Relaxed surfaces of CrNbMo2O10 (P21/m)

Miller indices refer to the conventional cell with roughly a = 6.5 Å, b = 7.1 Å, c = 7.7 Å, beta = 92.0°. A slab's termination, or an adsorbate's site, needn't be the most stable one. Unless it was free, the lattice is the bulk crystal's, which may come from another functional.

A (001) slab with OH added as an adsorbate (2 Cr, 1 H, 4 Mo, 2 Nb and 21 O atoms, net moment 1 μB), relaxed in r2SCAN+U with the first 9 atoms held:
30
Lattice="6.5355 0 0 0 7.1005 0 0 0 21.2499" pbc="T T F"
O 3.133 1.777 6.095
O 1.129 3.749 6.501
O 1.131 6.904 6.501
O 5.869 1.775 6.567
Cr 1.27 1.776 6.693
O 5.374 5.328 6.713
Mo 0.628 5.327 7.206
Mo 4.327 1.776 7.403
O 2.615 5.326 7.994
O 4.405 0.254 8.337
O 4.398 3.305 8.319
O 2.044 1.796 8.39
Nb 4.33 5.329 8.477
O 0.059 5.319 8.884
O 6.188 1.83 9.808
Nb 1.912 1.791 10.277
O 1.85 6.873 10.314
O 1.856 3.793 10.407
O 4.235 5.32 10.391
O 3.631 1.766 10.722
Mo 1.88 5.364 11.258
Mo 5.596 1.802 11.468
O 0.836 1.736 11.998
O 0.315 5.393 12.01
O 5.107 3.375 12.109
O 5.051 0.194 12.181
Cr 4.924 5.435 12.229
O 3.002 5.422 12.632
O 5.186 5.197 13.972
H 4.333 5.265 14.43

A (001) slab with OH added as an adsorbate (2 Cr, 1 H, 4 Mo, 2 Nb and 21 O atoms, net moment 1 μB), relaxed in r2SCAN+U with the first 9 atoms held:
30
Lattice="6.5355 0 0 0 7.1005 0 0 0 21.2499" pbc="T T F"
O 3.133 1.777 6.095
O 1.129 3.749 6.501
O 1.131 6.904 6.501
O 5.869 1.775 6.567
Cr 1.27 1.776 6.693
O 5.374 5.328 6.713
Mo 0.628 5.327 7.206
Mo 4.327 1.776 7.403
O 2.615 5.326 7.994
O 4.397 0.248 8.323
O 4.407 3.302 8.33
O 2.047 1.759 8.386
Nb 4.328 5.327 8.477
O 0.061 5.336 8.884
O 6.192 1.728 9.802
Nb 1.915 1.762 10.273
O 1.841 3.78 10.307
O 4.236 5.323 10.389
O 1.863 6.86 10.406
O 3.634 1.8 10.71
Mo 1.871 5.287 11.253
Mo 5.599 1.749 11.463
O 0.836 1.813 11.994
O 0.306 5.263 12.006
O 5.101 0.179 12.088
O 5.047 3.35 12.197
Cr 4.919 5.201 12.224
O 2.994 5.215 12.625
O 5.166 5.475 13.964
H 4.316 5.376 14.42

A (001) slab with O added as an adsorbate (2 Cr, 4 Mo, 2 Nb and 21 O atoms), relaxed in r2SCAN+U with the first 9 atoms held:
29
Lattice="6.5355 0 0 0 7.1005 0 0 0 21.2499" pbc="T T F"
O 3.133 1.777 6.095
O 1.129 3.749 6.501
O 1.131 6.904 6.501
O 5.869 1.775 6.567
Cr 1.27 1.776 6.693
O 5.374 5.328 6.713
Mo 0.628 5.327 7.206
Mo 4.327 1.776 7.403
O 2.615 5.326 7.994
O 4.403 0.265 8.347
O 4.432 3.285 8.342
O 2.01 1.774 8.409
Nb 4.327 5.328 8.478
O 0.062 5.36 8.886
O 6.24 1.564 10.172
Nb 1.921 1.804 10.283
O 1.736 3.811 10.348
O 4.192 5.264 10.355
O 1.845 6.915 10.556
O 3.626 1.843 10.766
Mo 1.728 5.306 11.338
Mo 5.482 1.681 11.777
O 0.165 5.321 12.1
Cr 4.775 5.262 12.141
O 0.998 2.265 12.207
O 4.73 0.108 12.342
O 4.976 3.278 12.436
O 2.88 5.175 12.655
O 0.427 1.111 12.849

A (001) slab with O added as an adsorbate (2 Cr, 4 Mo, 2 Nb and 21 O atoms, net moment 2 μB), relaxed in r2SCAN+U with the first 9 atoms held:
29
Lattice="6.5355 0 0 0 7.1005 0 0 0 21.2499" pbc="T T F"
O 3.133 1.777 6.095
O 1.129 3.749 6.501
O 1.131 6.904 6.501
O 5.869 1.775 6.567
Cr 1.27 1.776 6.693
O 5.374 5.328 6.713
Mo 0.628 5.327 7.206
Mo 4.327 1.776 7.403
O 2.615 5.326 7.994
O 4.405 0.256 8.334
O 4.409 3.297 8.335
O 2.059 1.775 8.388
Nb 4.325 5.326 8.489
O 0.059 5.328 8.885
O 6.206 1.768 9.814
Nb 1.951 1.774 10.273
O 1.871 3.778 10.326
O 1.875 6.874 10.338
O 4.191 5.326 10.387
O 3.661 1.778 10.749
Mo 1.956 5.322 11.212
Mo 5.631 1.773 11.47
O 0.868 1.78 11.996
O 0.349 5.32 11.956
O 5.15 0.156 12.123
O 5.146 3.396 12.129
Cr 5.04 5.314 12.329
O 3.046 5.311 12.592
O 5.136 5.337 13.88

A (001) slab with O2H added as an adsorbate (2 Cr, 1 H, 4 Mo, 2 Nb and 22 O atoms, net moment 1 μB), relaxed in r2SCAN+U with the first 9 atoms held:
31
Lattice="6.5355 0 0 0 7.1005 0 0 0 21.2499" pbc="T T F"
O 3.133 1.777 6.095
O 1.129 3.749 6.501
O 1.131 6.904 6.501
O 5.869 1.775 6.567
Cr 1.27 1.776 6.693
O 5.374 5.328 6.713
Mo 0.628 5.327 7.206
Mo 4.327 1.776 7.403
O 2.615 5.326 7.994
O 4.402 0.253 8.333
O 4.404 3.303 8.321
O 2.036 1.787 8.394
Nb 4.331 5.329 8.465
O 0.06 5.326 8.883
O 6.181 1.788 9.851
Nb 1.903 1.786 10.287
O 1.867 6.873 10.347
O 1.849 3.801 10.359
O 4.236 5.315 10.375
O 3.624 1.801 10.743
Mo 1.879 5.34 11.251
Mo 5.586 1.781 11.519
O 0.85 1.774 12.019
O 0.305 5.35 11.996
O 5.063 0.224 12.235
Cr 4.913 5.313 12.177
O 5.081 3.343 12.263
O 3 5.335 12.63
O 5.194 5.364 14.113
O 6.237 4.634 14.547
H 6.202 4.769 15.511

A (001) slab with O2H added as an adsorbate (2 Cr, 1 H, 4 Mo, 2 Nb and 22 O atoms, net moment 1 μB), relaxed in r2SCAN+U with the first 9 atoms held:
31
Lattice="6.5355 0 0 0 7.1005 0 0 0 21.2499" pbc="T T F"
O 3.133 1.777 6.095
O 1.129 3.749 6.501
O 1.131 6.904 6.501
O 5.869 1.775 6.567
Cr 1.27 1.776 6.693
O 5.374 5.328 6.713
Mo 0.628 5.327 7.206
Mo 4.327 1.776 7.403
O 2.615 5.326 7.994
O 4.404 0.258 8.332
O 4.398 3.296 8.332
O 2.027 1.777 8.407
Nb 4.328 5.326 8.466
O 0.062 5.316 8.884
O 6.17 1.8 9.876
Nb 1.92 1.765 10.296
O 1.858 3.771 10.401
O 4.215 5.34 10.357
O 1.836 6.864 10.366
O 3.635 1.741 10.774
Mo 1.89 5.327 11.276
Mo 5.606 1.796 11.547
O 0.851 1.755 12.041
O 0.328 5.339 12.043
Cr 4.924 5.323 12.165
O 5.102 3.341 12.261
O 5.082 0.238 12.385
O 3.018 5.333 12.638
H 5.267 0.039 13.871
O 5.28 5.338 14.229
O 5.384 6.552 14.72

A (001) slab with O2H added as an adsorbate (2 Cr, 1 H, 4 Mo, 2 Nb and 22 O atoms, net moment 1 μB), relaxed in r2SCAN+U with the first 9 atoms held:
31
Lattice="6.5355 0 0 0 7.1005 0 0 0 21.2499" pbc="T T F"
O 3.133 1.777 6.095
O 1.129 3.749 6.501
O 1.131 6.904 6.501
O 5.869 1.775 6.567
Cr 1.27 1.776 6.693
O 5.374 5.328 6.713
Mo 0.628 5.327 7.206
Mo 4.327 1.776 7.403
O 2.615 5.326 7.994
O 4.403 0.256 8.33
O 4.401 3.296 8.334
O 2.032 1.778 8.403
Nb 4.327 5.326 8.471
O 0.063 5.32 8.885
O 6.167 1.785 9.883
Nb 1.924 1.764 10.291
O 1.841 6.867 10.344
O 1.858 3.766 10.384
O 4.22 5.341 10.363
O 3.637 1.74 10.774
Mo 1.879 5.328 11.251
Mo 5.604 1.793 11.553
O 0.848 1.753 12.042
O 0.31 5.346 11.997
Cr 4.909 5.328 12.186
O 5.097 3.343 12.259
O 5.071 0.242 12.4
O 2.992 5.343 12.625
H 5.189 0.036 13.902
O 5.238 5.319 14.168
O 5.271 6.511 14.724

A (001) slab (2 Cr, 4 Mo, 2 Nb and 20 O atoms), relaxed in r2SCAN+U with the first 9 atoms held:
28
Lattice="6.5355 0 0 0 7.1005 0 0 0 21.2499" pbc="T T F"
O 3.133 1.777 6.095
O 1.129 3.749 6.501
O 1.131 6.904 6.501
O 5.869 1.775 6.567
Cr 1.27 1.776 6.693
O 5.374 5.328 6.713
Mo 0.628 5.327 7.206
Mo 4.327 1.776 7.403
O 2.615 5.326 7.994
O 4.408 0.253 8.327
O 4.41 3.3 8.327
O 2.046 1.777 8.403
Nb 4.33 5.326 8.445
O 0.062 5.327 8.88
O 6.211 1.777 9.87
Nb 1.944 1.777 10.305
O 4.227 5.327 10.347
O 1.863 3.804 10.424
O 1.864 6.85 10.423
O 3.659 1.777 10.755
Mo 1.944 5.327 11.348
Mo 5.644 1.777 11.543
O 0.899 1.775 12.035
Cr 5.002 5.328 12.058
O 5.142 0.2 12.25
O 5.143 3.354 12.249
O 0.403 5.328 12.184
O 3.139 5.327 12.655
